Relaxed structures from a DFT study of O at the Σ5 (310)[001] symmetric tilt grain boundary in fcc Al

They can include metastable forms and reference structures, such as a clean host or a free molecule. Learned potentials proposed many of the starting structures, and made any amorphous part.

A slab (Al176O), relaxed in r2SCAN with the first 24 atoms held:
177
Lattice="7.9893 6.3161 0 -7.9893 6.3161 0 0 0 40.44" pbc="T T F"
Al -0.998 3.526 19.047
Al 2.997 3.526 19.047
Al -0.998 9.842 19.047
Al 2.997 9.842 19.047
Al -2.995 5.48 19.573
Al 0.999 5.48 19.573
Al 4.994 5.48 19.573
Al 0.999 11.796 19.573
Al -2.995 2.933 20.843
Al 0.999 2.933 20.843
Al -2.995 9.249 20.843
Al 0.999 9.249 20.843
Al -0.998 0.877 21.005
Al -4.992 7.193 21.005
Al -0.998 7.193 21.005
Al 2.997 7.193 21.005
Al -2.995 5.362 22.151
Al 0.999 5.362 22.151
Al 4.994 5.362 22.151
Al 0.999 11.678 22.151
Al -0.998 3.425 22.66
Al 2.997 3.425 22.66
Al -0.998 9.741 22.66
Al 2.997 9.741 22.66
O 0.07 4.603 5.642
Al -0.988 3.566 6.529
Al 2.993 9.894 6.548
Al 3.094 3.501 6.596
Al -1.003 9.886 6.562
Al 1.059 5.403 6.833
Al 5.006 5.406 7.036
Al 1.001 11.713 7.034
Al -3.027 5.418 7.095
Al 2.967 7.323 7.536
Al -0.973 1.04 7.571
Al -4.991 7.321 7.63
Al -1.012 7.354 7.643
Al -3.002 2.885 8.317
Al 1.022 2.902 8.389
Al -2.972 9.207 8.394
Al 1.001 9.211 8.355
Al -4.995 4.788 9.007
Al -0.989 4.803 8.994
Al 2.998 4.804 8.99
Al -0.992 11.129 8.999
Al 1.003 6.669 9.511
Al 4.99 6.684 9.541
Al -6.982 6.685 9.565
Al -2.998 6.684 9.597
Al -1.003 2.233 10.211
Al -0.982 8.547 10.236
Al 3.002 8.539 10.203
Al -4.986 8.553 10.233
Al -2.994 4.118 10.864
Al 1.008 4.13 10.875
Al 4.997 4.128 10.876
Al 0.998 10.435 10.873
Al -4.994 6.024 11.495
Al -0.986 6.021 11.482
Al 3.006 6.032 11.486
Al 6.993 6.034 11.479
Al 1.001 1.599 12.112
Al -2.988 7.918 12.121
Al 1.007 7.904 12.096
Al 4.999 7.919 12.101
Al -0.993 3.504 12.75
Al 3.001 9.813 12.746
Al 3 3.504 12.756
Al -0.991 9.821 12.756
Al -2.989 5.412 13.374
Al 1.001 5.417 13.378
Al 4.995 5.42 13.372
Al 0.998 11.734 13.377
Al -1.003 0.996 14.015
Al -4.993 7.31 14.021
Al -0.995 7.31 14.017
Al 2.995 7.31 14.018
Al -2.995 2.892 14.643
Al 0.998 2.892 14.647
Al -2.995 9.21 14.646
Al 1 9.206 14.638
Al -4.989 4.798 15.266
Al -0.995 4.795 15.269
Al 2.998 4.798 15.271
Al -0.994 11.114 15.268
Al -6.985 6.692 15.903
Al -2.992 6.691 15.903
Al 1.003 6.694 15.902
Al 4.997 6.692 15.9
Al -0.997 8.578 16.549
Al -0.996 2.263 16.552
Al -4.992 8.579 16.556
Al 2.999 8.58 16.554
Al -2.991 4.155 17.125
Al 1.002 4.157 17.126
Al 4.997 4.157 17.125
Al 1 10.471 17.123
Al -4.993 6.08 17.803
Al -0.998 6.08 17.803
Al 2.998 6.081 17.804
Al 6.993 6.082 17.804
Al 0.998 1.626 18.457
Al -2.995 7.941 18.454
Al 0.996 7.943 18.453
Al 4.994 7.942 18.453
Al 1 1.538 23.233
Al -2.994 7.856 23.233
Al 1 7.857 23.233
Al 4.996 7.855 23.233
Al -4.991 5.988 23.892
Al -0.996 5.988 23.891
Al 2.998 5.988 23.891
Al 6.993 5.988 23.892
Al -2.994 4.053 24.575
Al 1 4.053 24.573
Al 4.996 4.054 24.574
Al 1.001 10.37 24.574
Al -0.997 2.169 25.16
Al -4.992 8.486 25.159
Al -0.997 8.487 25.159
Al 2.998 8.487 25.159
Al -6.991 6.596 25.793
Al -2.997 6.598 25.792
Al 0.998 6.598 25.791
Al 4.993 6.597 25.792
Al -4.996 4.697 26.427
Al -1.001 4.696 26.425
Al 2.994 4.696 26.426
Al -1.001 11.013 26.427
Al -2.996 2.794 27.065
Al 0.998 2.794 27.064
Al -2.996 9.11 27.065
Al 0.998 9.111 27.064
Al -0.996 0.883 27.69
Al -4.99 7.2 27.689
Al -0.996 7.2 27.688
Al 2.999 7.2 27.688
Al -2.993 5.299 28.33
Al 1.001 5.299 28.33
Al 4.997 5.299 28.331
Al 1.001 11.614 28.332
Al -0.993 3.406 28.953
Al 3.002 3.406 28.954
Al -0.993 9.723 28.955
Al 3.001 9.722 28.954
Al 1.001 1.5 29.576
Al -2.994 7.815 29.576
Al 1.001 7.815 29.576
Al 4.996 7.816 29.577
Al -4.991 5.929 30.221
Al -0.996 5.929 30.222
Al 2.998 5.929 30.221
Al 6.993 5.928 30.223
Al -2.994 4.064 30.881
Al 1.001 4.064 30.881
Al 4.996 4.063 30.882
Al 1.001 10.379 30.881
Al -0.997 2.179 31.443
Al -4.991 8.497 31.443
Al -0.997 8.495 31.444
Al 2.998 8.495 31.443
Al -6.985 6.584 32.088
Al -2.99 6.584 32.088
Al 1.003 6.584 32.089
Al 4.999 6.584 32.089
Al -4.991 4.714 32.846
Al -0.996 4.715 32.847
Al 2.999 4.715 32.847
Al -0.995 11.031 32.847
Al -2.993 2.776 33.402
Al 1.001 2.777 33.404
Al -2.992 9.092 33.404
Al 1.001 9.092 33.404
Al -0.994 0.948 33.886
Al -4.989 7.264 33.885
Al -0.995 7.263 33.888
Al 2.999 7.265 33.886

A slab (Al175O), relaxed in r2SCAN with the first 24 atoms held:
176
Lattice="7.9893 6.3161 0 -7.9893 6.3161 0 0 0 40.44" pbc="T T F"
Al -0.998 3.526 19.047
Al 2.997 3.526 19.047
Al -0.998 9.842 19.047
Al 2.997 9.842 19.047
Al -2.995 5.48 19.573
Al 0.999 5.48 19.573
Al 4.994 5.48 19.573
Al 0.999 11.796 19.573
Al -2.995 2.933 20.843
Al 0.999 2.933 20.843
Al -2.995 9.249 20.843
Al 0.999 9.249 20.843
Al -0.998 0.877 21.005
Al -4.992 7.193 21.005
Al -0.998 7.193 21.005
Al 2.997 7.193 21.005
Al -2.995 5.362 22.151
Al 0.999 5.362 22.151
Al 4.994 5.362 22.151
Al 0.999 11.678 22.151
Al -0.998 3.425 22.66
Al 2.997 3.425 22.66
Al -0.998 9.741 22.66
Al 2.997 9.741 22.66
Al -0.993 3.566 6.56
Al 2.999 3.565 6.562
Al -0.995 9.882 6.563
Al 3 9.882 6.562
Al -2.989 5.395 7.041
Al 1.004 5.396 7.039
Al 4.999 5.395 7.042
Al 1.005 11.712 7.04
Al -0.992 1.017 7.597
Al -4.988 7.332 7.598
Al -0.993 7.332 7.599
Al 3.002 7.333 7.598
Al -2.99 2.886 8.355
Al 1.004 2.886 8.356
Al -2.991 9.2 8.357
Al 1.004 9.201 8.356
Al -4.991 4.797 9.002
Al -0.995 4.797 9.002
Al 2.999 4.797 9.001
Al -0.996 11.113 9.003
Al -6.986 6.681 9.563
Al -2.991 6.68 9.563
Al 1.003 6.681 9.563
Al 4.999 6.681 9.562
Al -0.994 2.227 10.221
Al -4.989 8.544 10.222
Al -0.994 8.544 10.223
Al 3.001 8.544 10.221
Al -2.993 4.117 10.87
Al 1.002 4.117 10.87
Al 4.996 4.116 10.87
Al 1.002 10.433 10.87
Al -4.987 6.024 11.489
Al -0.993 6.024 11.489
Al 3.003 6.023 11.487
Al 6.997 6.023 11.488
Al 1.003 1.595 12.111
Al -2.993 7.912 12.111
Al 1.002 7.911 12.111
Al 4.998 7.911 12.109
Al -0.994 3.501 12.752
Al 3 3.501 12.752
Al -0.994 9.818 12.753
Al 3 9.817 12.752
Al -2.994 5.416 13.378
Al 1.001 5.416 13.378
Al 4.996 5.416 13.377
Al 1.002 11.733 13.378
Al -1 0.994 14.018
Al -4.994 7.311 14.019
Al -0.999 7.311 14.021
Al 2.996 7.311 14.017
Al -2.995 2.891 14.642
Al 1 2.891 14.643
Al -2.996 9.208 14.643
Al 0.999 9.208 14.644
Al -4.99 4.796 15.268
Al -0.996 4.795 15.269
Al 3 4.796 15.267
Al -0.996 11.112 15.269
Al -6.987 6.692 15.902
Al -2.993 6.692 15.902
Al 1.003 6.691 15.902
Al 4.998 6.692 15.903
Al -0.996 2.263 16.553
Al -4.991 8.58 16.553
Al -0.996 8.579 16.553
Al 2.999 8.579 16.551
Al -2.993 4.156 17.124
Al 1.002 4.156 17.125
Al 4.996 4.156 17.125
Al 1.002 10.471 17.126
Al -4.993 6.08 17.802
Al -0.998 6.08 17.803
Al 2.997 6.081 17.802
Al 6.992 6.08 17.802
Al 0.998 1.625 18.451
Al -2.996 7.942 18.452
Al 0.999 7.942 18.452
Al 4.993 7.942 18.451
Al 1.001 1.536 23.233
Al -2.995 7.857 23.235
Al 0.998 7.855 23.228
Al 4.996 7.854 23.231
Al -4.994 5.989 23.891
Al -0.997 5.986 23.889
Al 2.997 5.988 23.887
Al 6.994 5.982 23.893
Al 0.997 4.048 24.573
Al 4.997 4.049 24.576
Al -2.998 4.055 24.572
Al 0.996 10.364 24.577
Al -0.998 2.166 25.149
Al -4.991 8.484 25.163
Al -0.999 8.479 25.159
Al 2.995 8.483 25.16
Al -6.99 6.591 25.793
Al -2.999 6.594 25.793
Al 0.999 6.593 25.788
Al 4.993 6.59 25.789
Al -4.996 4.691 26.421
Al -1.002 4.692 26.424
Al 2.995 4.689 26.425
Al -1.003 11 26.445
Al -2.997 2.789 27.049
Al 1.001 2.78 27.061
Al -2.987 9.097 27.079
Al 0.992 9.101 27.067
Al -0.999 0.874 27.678
Al -4.986 7.192 27.698
Al -0.996 7.194 27.689
Al 2.991 7.192 27.685
Al -3.001 5.296 28.33
Al 0.999 5.295 28.321
Al 4.995 5.283 28.334
Al 1.007 11.609 28.321
Al -0.999 3.403 28.937
Al 3.002 3.399 28.941
Al 2.998 9.721 28.926
Al -0.988 9.7 28.997
Al 0.991 1.489 29.576
Al -2.973 7.808 29.62
Al 0.995 7.816 29.587
Al 4.993 7.816 29.554
Al -4.996 5.935 30.232
Al -1.003 5.941 30.224
Al 2.98 5.938 30.22
Al 6.984 5.916 30.218
Al 1.005 4.052 30.837
Al -3.008 4.057 30.863
Al 4.984 4.078 30.886
Al 1.005 10.383 30.857
Al -1.011 2.169 31.429
Al -5.03 8.484 31.433
Al 3.018 8.499 31.412
Al -0.948 8.488 31.611
Al -7.032 6.563 32.108
Al 0.992 6.589 32.12
Al 4.973 6.603 32.08
Al -2.988 6.529 32.195
Al -0.967 4.622 32.736
Al -4.98 4.759 32.849
Al 2.943 4.751 32.834
Al -1.044 11.049 32.891
O -2.006 7.843 32.953
Al 1.118 9.183 33.348
Al -3.02 2.799 33.394
Al 0.949 2.784 33.383
Al -3.138 9.171 33.448
Al -1.055 0.964 33.892
Al -5.12 7.3 33.895
Al 2.979 7.286 33.89
